Relaxed structures: Fm-3m Mg2Ge(110) on I-42d CuInSe2(101)

4 cells of Mg2Ge(110) on 3 of CuInSe2(101), with [1-11] along [1-3-1]; the film is strained by +2.3% and −3.2% in the plane and +0.5% along its normal. The learned potential PET-MAD placed the film on the substrate, for up to three pairs of terminations. DFT then relaxed up to 6 Å on each side of the interface, with the rest of the substrate held and the rest of the film rigid, and the same atoms of each slab alone.

The interface (30 Cu, 40 Ge, 30 In, 80 Mg and 60 Se atoms), relaxed in r2SCAN+rVV10:
240
Lattice="8.6791 6.4874 0 -8.6791 6.4874 0 0 0 60.48" pbc="T T F"
Se 1.609 2.059 6.685
Se -1.284 8.546 6.685
Se 4.502 8.546 6.685
Cu 0.001 0.68 7.459
Cu -2.892 7.167 7.459
Cu 2.894 7.167 7.459
Cu 0.295 3.376 8.054
Cu -2.598 9.863 8.054
Cu 3.188 9.863 8.054
Se -4.482 5.729 8.233
Se 1.304 5.729 8.233
Se 7.09 5.729 8.233
In -5.903 7.874 8.877
In -0.117 7.874 8.877
In 5.669 7.874 8.877
Se -1.355 3.284 9.692
Se -4.248 9.772 9.692
Se 1.538 9.772 9.692
In -2.915 5.309 10.281
In 2.871 5.309 10.281
In -0.022 11.796 10.281
Se -7.224 7.289 11.083
Se -1.438 7.289 11.083
Se 4.348 7.289 11.083
Cu 0 2.654 11.575
Cu -2.893 9.141 11.575
Cu 2.893 9.141 11.575
Se -4.514 4.598 12.223
Se 1.272 4.598 12.223
Se -1.621 11.085 12.223
Cu -5.786 6.542 12.87
Cu 0 6.542 12.87
Cu 5.786 6.542 12.87
Se -1.446 1.922 13.361
Se -4.34 8.409 13.361
Se 1.446 8.409 13.361
In -2.893 3.944 14.165
In 2.893 3.944 14.165
In 0 10.431 14.165
Se -7.058 5.888 14.812
Se -1.272 5.888 14.812
Se 4.514 5.888 14.812
In 0 1.345 15.459
In -2.893 7.833 15.459
In 2.893 7.833 15.459
Se -4.34 3.368 16.263
Se 1.446 3.368 16.263
Se -1.446 9.855 16.263
Cu -5.786 5.234 16.754
Cu 0 5.234 16.754
Cu 5.786 5.234 16.754
Se -4.514 7.178 17.401
Se 1.272 7.178 17.401
Se 7.058 7.178 17.401
Cu -2.893 2.635 18.049
Cu 2.893 2.635 18.049
Cu 0 9.123 18.049
Se -1.447 4.502 18.54
Se 4.34 4.502 18.54
Se 1.446 10.989 18.54
In 0 0.037 19.343
In -2.893 6.524 19.343
In 2.893 6.524 19.343
Se 1.621 1.981 19.991
Se -1.272 8.469 19.991
Se 4.514 8.469 19.991
In 0 3.926 20.638
In -2.893 10.413 20.638
In 2.893 10.413 20.638
Se -4.34 5.948 21.442
Se 1.447 5.948 21.442
Se 7.233 5.948 21.442
Cu -5.786 7.814 21.933
Cu 0 7.814 21.933
Cu 5.786 7.814 21.933
Se -1.621 3.271 22.58
Se 4.165 3.271 22.58
Se 1.272 9.759 22.58
Cu -2.893 5.216 23.228
Cu 2.893 5.216 23.228
Cu 0 11.703 23.228
Se -7.233 7.082 23.719
Se -1.446 7.082 23.719
Se 4.339 7.082 23.719
In 0 2.617 24.522
In -2.893 9.104 24.522
In 2.893 9.104 24.522
Se -4.165 4.561 25.17
Se 1.621 4.561 25.17
Se -1.272 11.049 25.17
In -5.786 6.506 25.817
In 0 6.506 25.817
In 5.786 6.506 25.817
Se -1.423 2.027 26.639
Se -4.357 8.548 26.593
Se 1.448 8.508 26.618
Cu -2.909 3.852 27.104
Cu 0.099 10.452 27.069
Cu 2.803 3.863 27.179
Se -1.605 5.786 27.724
Se 4.137 5.815 27.716
Se -7.419 5.948 27.759
Cu -2.788 7.812 28.238
Cu 2.823 7.693 28.45
Cu -0.041 1.385 28.528
Se 4.195 9.648 28.793
Se -1.357 9.655 28.818
Se 1.53 3.142 29.099
In 5.952 5.282 29.508
In -5.684 5.31 29.611
In -0.059 5.112 29.724
Se -4.021 7.228 30.189
Se 1.559 7.044 30.415
Se 7.248 7.29 30.407
In 5.182 8.851 31.065
In -0.165 9.024 31.051
In 3.114 2.592 31.218
Se -1.913 4.624 31.547
Se 1.266 11.377 31.511
Se 4.668 4.804 31.722
Mg -2.814 6.778 32.706
Mg 1.766 6.763 33.147
Mg 6.094 6.625 33.391
Ge 3.956 8.369 33.443
Ge -0.587 8.282 33.505
Mg -7.124 6.579 33.565
Mg -2.797 9.831 33.557
Mg 1.76 9.869 33.566
Ge -4.921 8.166 33.681
Ge -0.488 1.687 33.755
Mg 1.533 3.213 33.755
Mg -2.431 3.391 33.777
Ge 1.676 5.117 35.602
Mg -0.559 6.598 35.638
Ge 6.001 5.003 35.744
Mg 3.903 6.655 35.67
Mg -0.522 9.897 35.747
Mg 3.806 3.416 35.817
Ge -2.652 5.027 35.836
Mg -4.839 6.538 35.797
Mg 3.905 9.899 35.788
Ge 1.675 11.43 35.802
Mg -0.477 3.341 35.929
Mg 8.177 6.617 35.859
Mg -6.998 6.584 38.04
Mg -2.643 6.602 38.022
Mg 1.667 6.612 37.954
Mg 5.995 6.593 38.024
Ge -4.837 8.233 38.013
Ge -0.497 8.229 37.977
Ge 3.846 8.218 37.992
Mg 1.672 9.844 38.016
Mg -2.661 9.862 38.012
Ge -0.489 1.738 38.116
Mg -2.674 3.375 38.057
Mg 1.686 3.364 38.064
Mg -0.494 3.357 40.278
Mg 3.845 3.357 40.278
Ge -2.664 4.991 40.278
Ge 1.676 4.991 40.278
Ge 6.015 4.991 40.278
Mg -4.833 6.623 40.278
Mg -0.494 6.623 40.278
Mg 3.846 6.623 40.278
Mg 8.185 6.623 40.278
Mg -0.494 9.845 40.278
Mg 3.845 9.845 40.278
Ge 1.676 11.478 40.278
Ge -0.494 1.747 42.532
Mg -2.664 3.38 42.532
Mg 1.676 3.38 42.532
Mg -7.003 6.601 42.532
Mg -2.664 6.601 42.532
Mg 1.676 6.601 42.532
Mg 6.015 6.601 42.532
Ge -4.833 8.234 42.532
Ge -0.494 8.234 42.532
Ge 3.846 8.234 42.532
Mg -2.664 9.867 42.532
Mg 1.676 9.867 42.532
Mg -0.494 3.357 44.786
Mg 3.845 3.357 44.786
Ge -2.664 4.991 44.787
Ge 1.676 4.991 44.787
Ge 6.015 4.991 44.787
Mg -4.833 6.623 44.786
Mg -0.494 6.623 44.786
Mg 3.846 6.623 44.786
Mg 8.185 6.623 44.786
Mg -0.494 9.845 44.786
Mg 3.845 9.845 44.786
Ge 1.676 11.478 44.787
Ge -0.494 1.747 47.041
Mg -2.664 3.38 47.041
Mg 1.676 3.38 47.041
Mg -7.003 6.601 47.041
Mg -2.664 6.601 47.041
Mg 1.676 6.601 47.041
Mg 6.015 6.601 47.041
Ge -4.833 8.234 47.041
Ge -0.494 8.234 47.041
Ge 3.846 8.234 47.041
Mg -2.664 9.867 47.041
Mg 1.676 9.867 47.041
Mg -0.494 3.357 49.295
Mg 3.845 3.357 49.295
Ge -2.664 4.991 49.295
Ge 1.676 4.991 49.295
Ge 6.015 4.991 49.295
Mg -4.833 6.623 49.295
Mg -0.494 6.623 49.295
Mg 3.846 6.623 49.295
Mg 8.185 6.623 49.295
Mg -0.494 9.845 49.295
Mg 3.845 9.845 49.295
Ge 1.676 11.478 49.295
Ge -0.494 1.747 51.611
Mg -2.663 3.406 51.563
Mg 1.677 3.406 51.563
Mg -7 6.575 51.564
Mg -2.661 6.575 51.564
Mg 1.679 6.575 51.564
Mg 6.018 6.575 51.564
Ge -4.833 8.234 51.611
Ge -0.494 8.234 51.611
Ge 3.846 8.234 51.611
Mg -2.662 9.893 51.563
Mg 1.677 9.893 51.563
Mg -0.492 3.501 53.737
Mg 3.847 3.501 53.737
Mg -4.831 6.482 53.737
Mg -0.492 6.482 53.737
Mg 3.848 6.482 53.737
Mg 8.187 6.482 53.737
Mg -0.492 9.988 53.737
Mg 3.847 9.988 53.737
Ge -2.659 4.993 53.805
Ge 1.68 4.993 53.805
Ge 6.02 4.993 53.805
Ge 1.68 11.48 53.805

The strained slab of Fm-3m Mg2Ge(110) alone (40 Ge and 80 Mg atoms), relaxed in r2SCAN+rVV10:
120
Lattice="8.6791 6.4874 0 -8.6791 6.4874 0 0 0 33.6" pbc="T T F"
Ge -0.489 1.737 6.637
Ge -4.829 8.224 6.637
Ge -0.489 8.224 6.637
Ge 3.85 8.224 6.637
Mg -2.659 3.225 6.732
Mg 1.68 3.225 6.732
Mg -6.999 6.736 6.731
Mg -2.659 6.736 6.731
Mg 1.68 6.736 6.731
Mg 6.02 6.736 6.731
Mg -2.659 9.712 6.732
Mg 1.681 9.713 6.732
Mg -0.49 3.32 8.902
Mg 3.85 3.32 8.902
Ge -2.659 4.981 8.851
Ge 1.68 4.981 8.851
Ge 6.02 4.981 8.851
Mg -4.829 6.642 8.902
Mg -0.49 6.642 8.902
Mg 3.85 6.643 8.902
Mg 8.189 6.642 8.902
Mg -0.49 9.807 8.902
Mg 3.85 9.807 8.902
Ge 1.68 11.468 8.852
Ge -0.491 1.738 11.188
Mg -2.66 3.361 11.156
Mg 1.679 3.361 11.156
Mg -7 6.601 11.155
Mg -2.66 6.601 11.155
Mg 1.679 6.601 11.155
Mg 6.019 6.601 11.155
Ge -4.83 8.225 11.188
Ge -0.491 8.225 11.188
Ge 3.849 8.225 11.188
Mg -2.66 9.848 11.156
Mg 1.679 9.848 11.156
Mg -0.492 3.349 13.411
Mg 3.848 3.349 13.411
Ge -2.661 4.982 13.411
Ge 1.678 4.982 13.411
Ge 6.018 4.982 13.411
Mg -4.831 6.615 13.411
Mg -0.492 6.615 13.411
Mg 3.848 6.615 13.411
Mg 8.187 6.615 13.411
Mg -0.492 9.836 13.411
Mg 3.848 9.836 13.411
Ge 1.678 11.469 13.411
Ge -0.491 1.738 15.665
Mg -2.661 3.371 15.665
Mg 1.678 3.371 15.665
Mg -7.001 6.593 15.665
Mg -2.662 6.593 15.665
Mg 1.678 6.593 15.665
Mg 6.017 6.592 15.665
Ge -4.831 8.226 15.665
Ge -0.492 8.226 15.665
Ge 3.848 8.226 15.665
Mg -2.661 9.858 15.665
Mg 1.678 9.858 15.665
Mg -0.492 3.349 17.919
Mg 3.848 3.349 17.919
Ge -2.661 4.982 17.919
Ge 1.678 4.982 17.919
Ge 6.018 4.982 17.919
Mg -4.831 6.615 17.919
Mg -0.492 6.615 17.919
Mg 3.848 6.615 17.919
Mg 8.187 6.615 17.919
Mg -0.492 9.836 17.919
Mg 3.848 9.836 17.919
Ge 1.678 11.469 17.919
Ge -0.491 1.738 20.173
Mg -2.661 3.371 20.173
Mg 1.678 3.371 20.173
Mg -7.001 6.593 20.173
Mg -2.662 6.593 20.173
Mg 1.678 6.593 20.173
Mg 6.017 6.592 20.173
Ge -4.831 8.226 20.173
Ge -0.492 8.226 20.173
Ge 3.848 8.226 20.173
Mg -2.661 9.858 20.173
Mg 1.678 9.858 20.173
Mg -0.492 3.349 22.428
Mg 3.848 3.349 22.428
Ge -2.661 4.982 22.428
Ge 1.678 4.982 22.428
Ge 6.018 4.982 22.428
Mg -4.831 6.615 22.428
Mg -0.492 6.615 22.428
Mg 3.848 6.615 22.428
Mg 8.187 6.615 22.428
Mg -0.492 9.836 22.428
Mg 3.848 9.836 22.428
Ge 1.678 11.469 22.428
Ge -0.491 1.738 24.744
Mg -2.66 3.397 24.696
Mg 1.679 3.397 24.696
Mg -6.998 6.566 24.697
Mg -2.659 6.566 24.697
Mg 1.681 6.566 24.697
Mg 6.02 6.566 24.697
Ge -4.831 8.225 24.744
Ge -0.491 8.225 24.744
Ge 3.848 8.225 24.744
Mg -2.66 9.884 24.696
Mg 1.679 9.884 24.696
Mg -0.49 3.492 26.87
Mg 3.849 3.492 26.87
Ge -2.657 4.985 26.938
Ge 1.682 4.984 26.938
Ge 6.022 4.984 26.938
Mg -4.829 6.473 26.869
Mg -0.49 6.473 26.869
Mg 3.85 6.473 26.869
Mg 8.19 6.473 26.869
Mg -0.49 9.979 26.87
Mg 3.849 9.979 26.87
Ge 1.682 11.472 26.938

The interface (30 Cu, 40 Ge, 30 In, 80 Mg and 60 Se atoms), relaxed in r2SCAN+rVV10:
240
Lattice="8.6791 6.4874 0 -8.6791 6.4874 0 0 0 60.48" pbc="T T F"
Se -4.401 5.8 6.798
Se 1.385 5.8 6.798
Se 7.171 5.8 6.798
Se -1.185 3.359 7.966
Se -4.078 9.846 7.966
Se 1.708 9.846 7.966
In -5.349 7.661 8.174
In 0.437 7.661 8.174
In 6.223 7.661 8.174
In -2.87 5.156 8.741
In 2.916 5.156 8.741
In 0.023 11.643 8.741
Se -7.359 7.267 9.702
Se -1.573 7.267 9.702
Se 4.214 7.267 9.702
Cu -0.144 2.715 10.023
Cu -3.037 9.202 10.023
Cu 2.749 9.202 10.023
Se -4.494 4.567 10.736
Se 1.292 4.567 10.736
Se -1.601 11.055 10.736
Cu -5.768 6.517 11.365
Cu 0.018 6.517 11.365
Cu 5.804 6.517 11.365
Se -1.458 1.921 11.893
Se -4.351 8.408 11.893
Se 1.434 8.408 11.893
In -2.893 3.944 12.687
In 2.893 3.944 12.687
In 0 10.431 12.687
Se -7.058 5.888 13.335
Se -1.272 5.888 13.335
Se 4.514 5.888 13.335
In 0 1.345 13.982
In -2.893 7.833 13.982
In 2.893 7.833 13.982
Se -4.34 3.368 14.786
Se 1.446 3.368 14.786
Se -1.446 9.855 14.786
Cu -5.786 5.234 15.277
Cu 0 5.234 15.277
Cu 5.786 5.234 15.277
Se -4.514 7.178 15.924
Se 1.272 7.178 15.924
Se 7.058 7.178 15.924
Cu -2.893 2.635 16.571
Cu 2.893 2.635 16.571
Cu 0 9.123 16.571
Se -1.447 4.502 17.062
Se 4.34 4.502 17.062
Se 1.446 10.989 17.062
In 0 0.037 17.866
In -2.893 6.524 17.866
In 2.893 6.524 17.866
Se 1.621 1.981 18.513
Se -1.272 8.469 18.513
Se 4.514 8.469 18.513
In 0 3.926 19.161
In -2.893 10.413 19.161
In 2.893 10.413 19.161
Se -4.34 5.948 19.965
Se 1.447 5.948 19.965
Se 7.233 5.948 19.965
Cu -5.786 7.814 20.456
Cu 0 7.814 20.456
Cu 5.786 7.814 20.456
Se -1.621 3.271 21.103
Se 4.165 3.271 21.103
Se 1.272 9.759 21.103
Cu -2.893 5.216 21.75
Cu 2.893 5.216 21.75
Cu 0 11.703 21.75
Se -7.233 7.082 22.241
Se -1.446 7.082 22.241
Se 4.339 7.082 22.241
In 0 2.617 23.045
In -2.893 9.104 23.045
In 2.893 9.104 23.045
Se -4.165 4.561 23.692
Se 1.621 4.561 23.692
Se -1.272 11.049 23.692
In -5.786 6.506 24.34
In 0 6.506 24.34
In 5.786 6.506 24.34
Se -1.446 2.041 25.143
Se -4.339 8.528 25.143
Se 1.447 8.528 25.143
Cu -2.893 3.907 25.634
Cu 2.893 3.907 25.634
Cu 0 10.395 25.634
Se -7.407 5.852 26.282
Se -1.621 5.852 26.282
Se 4.165 5.851 26.282
Cu -0.013 1.3 26.961
Cu -2.963 7.745 26.963
Cu 2.8 7.718 27.012
Se -1.438 9.57 27.348
Se 4.241 9.638 27.306
Se 1.472 3.159 27.425
In 0.122 5.246 28.121
In 5.785 5.09 28.186
In -5.78 5.194 28.215
Se 7.397 7.039 28.896
Se -4.346 7.281 28.889
Se 1.754 7.048 29.109
In -2.92 2.517 29.306
In 0.037 9.02 29.417
In 2.746 2.733 29.692
Se -1.736 4.771 29.852
Se 1.304 11.17 30.224
Se 4.504 4.591 30.417
Cu -2.607 6.923 30.39
Cu 8.219 6.39 31.148
Cu 2.978 6.413 31.294
Se 0.82 2.18 31.399
Se 4.328 8.59 31.424
Cu -1.828 10.761 31.496
Se -1.287 8.402 31.609
Cu 3.043 10.563 31.745
Cu -0.719 4 31.782
Mg 0.782 6.994 33.234
Mg -3.419 3.836 33.431
Ge 7.434 5.621 33.369
Mg -3.286 6.966 33.387
Mg 5.199 7.086 33.418
Mg 5.163 3.964 33.454
Ge 3.03 5.512 33.534
Mg -7.62 7.117 33.474
Mg 0.913 10.516 33.452
Mg 1.03 3.831 33.608
Ge -1.237 5.31 33.648
Ge -5.514 5.541 33.56
Ge -3.384 8.713 35.583
Ge 0.913 8.727 35.554
Mg -1.234 10.347 35.636
Mg 3.098 3.854 35.738
Mg -1.199 7.016 35.705
Mg -5.535 7.066 35.736
Mg 3.051 7.099 35.679
Mg 7.43 7.113 35.667
Ge 5.25 8.688 35.691
Mg 3.127 10.351 35.698
Ge 0.962 2.177 35.752
Mg -1.243 3.786 35.785
Mg -3.392 7.085 37.949
Mg 0.928 7.098 37.936
Mg 5.261 7.091 37.922
Mg -3.394 10.321 37.928
Mg 0.925 10.318 37.907
Ge -1.24 11.944 37.914
Mg -3.416 3.824 37.953
Mg 0.939 3.829 37.968
Ge -5.569 5.456 37.979
Ge -1.235 5.468 37.989
Ge 3.099 5.461 37.959
Mg -7.74 7.075 37.953
Ge 0.933 2.216 40.197
Mg -1.237 3.849 40.197
Mg 3.102 3.849 40.197
Mg -5.577 7.07 40.197
Mg -1.237 7.07 40.197
Mg 3.102 7.07 40.197
Mg 7.442 7.07 40.197
Ge -3.407 8.704 40.197
Ge 0.933 8.704 40.197
Ge 5.272 8.704 40.197
Mg -1.237 10.336 40.197
Mg 3.102 10.336 40.197
Mg -3.407 3.827 42.451
Mg 0.933 3.827 42.451
Ge -5.577 5.46 42.451
Ge -1.237 5.46 42.451
Ge 3.102 5.46 42.451
Mg -7.746 7.092 42.451
Mg -3.407 7.092 42.451
Mg 0.933 7.092 42.451
Mg 5.272 7.092 42.451
Mg -3.407 10.314 42.451
Mg 0.933 10.314 42.451
Ge -1.237 11.947 42.451
Ge 0.933 2.216 44.705
Mg -1.237 3.849 44.705
Mg 3.102 3.849 44.705
Mg -5.577 7.07 44.705
Mg -1.237 7.07 44.705
Mg 3.102 7.07 44.705
Mg 7.442 7.07 44.705
Ge -3.407 8.704 44.705
Ge 0.933 8.704 44.705
Ge 5.272 8.704 44.705
Mg -1.237 10.336 44.705
Mg 3.102 10.336 44.705
Mg -3.407 3.827 46.959
Mg 0.933 3.827 46.959
Ge -5.577 5.46 46.96
Ge -1.237 5.46 46.96
Ge 3.102 5.46 46.96
Mg -7.746 7.092 46.959
Mg -3.407 7.092 46.959
Mg 0.933 7.092 46.959
Mg 5.272 7.092 46.959
Mg -3.407 10.314 46.959
Mg 0.933 10.314 46.959
Ge -1.237 11.947 46.96
Ge 0.933 2.216 49.214
Mg -1.237 3.849 49.214
Mg 3.102 3.849 49.214
Mg -5.577 7.07 49.214
Mg -1.237 7.07 49.214
Mg 3.102 7.07 49.214
Mg 7.442 7.07 49.214
Ge -3.407 8.704 49.214
Ge 0.933 8.704 49.214
Ge 5.272 8.704 49.214
Mg -1.237 10.336 49.214
Mg 3.102 10.336 49.214
Mg -3.404 3.801 51.483
Mg 0.935 3.801 51.483
Ge -5.577 5.459 51.53
Ge -1.237 5.459 51.53
Ge 3.103 5.459 51.53
Mg -7.745 7.119 51.482
Mg -3.406 7.119 51.482
Mg 0.934 7.119 51.482
Mg 5.273 7.119 51.482
Mg -3.404 10.288 51.483
Mg 0.935 10.288 51.483
Ge -1.237 11.947 51.53
Ge 0.937 2.219 53.724
Mg -1.235 3.707 53.656
Mg 3.105 3.707 53.656
Mg -5.575 7.213 53.656
Mg -1.236 7.213 53.656
Mg 3.104 7.213 53.656
Mg 7.444 7.213 53.656
Ge -3.403 8.706 53.724
Ge 0.937 8.706 53.724
Ge 5.276 8.706 53.724
Mg -1.235 10.195 53.656
Mg 3.104 10.195 53.656
